Relaxed crystal structures

MgMn2N2 (P42/nmc), relaxed in r2SCAN:
{"group": "P4_2/nmc", "origin": 1, "cell": {"a": 3.533, "c": 9.75}, "sites": [["Mg", "2a", 0, 0, 0], ["Mn", "4c", 0, 0, 0.2857], ["N", "4d", 0, 0.5, 0.1328]]}

CaMn2N2 (I-4m2), relaxed in r2SCAN:
{"group": "I-4m2", "cell": {"a": 3.592, "c": 10.143}, "sites": [["Ca", "2d", 0, 0.5, 0.75], ["Mn", "4f", 0, 0.5, 0.0645], ["N", "2a", 0, 0, 0], ["N", "2c", 0, 0.5, 0.25]]}

Mg9Mn3N8 (R-3), relaxed in r2SCAN:
{"group": "R-3", "cell": {"a": 14.053, "c": 8.507}, "sites": [["Mn", "18f", 0.9193, 0.0736, 0.6135], ["Mg", "18f", 0.5035, 0.2698, 0.2227], ["Mg", "18f", 0.8499, 0.6574, 0.9206], ["Mg", "18f", 0.7299, 0.9993, 0.2373], ["N", "3b", 0, 0, 0.5], ["N", "9d", 0.5, 0, 0.5], ["N", "18f", 0.1052, 0.1776, 0.1456], ["N", "18f", 0.2293, 0.989, 0.5191]]}

Li3MnN2 (Ibam), relaxed in r2SCAN:
{"group": "Ibam", "cell": {"a": 4.849, "b": 9.699, "c": 4.995}, "sites": [["Mn", "4a", 0, 0, 0.25], ["Li", "4b", 0.5, 0, 0.25], ["Li", "8g", 0, 0.26, 0.25], ["N", "8j", 0.2223, 0.1154, 0]]}

BaMn2N2 (I-4m2), relaxed in r2SCAN:
{"group": "I-4m2", "cell": {"a": 3.859, "c": 10.277}, "sites": [["Ba", "2d", 0, 0.5, 0.75], ["Mn", "4f", 0, 0.5, 0.0637], ["N", "2a", 0, 0, 0], ["N", "2c", 0, 0.5, 0.25]]}
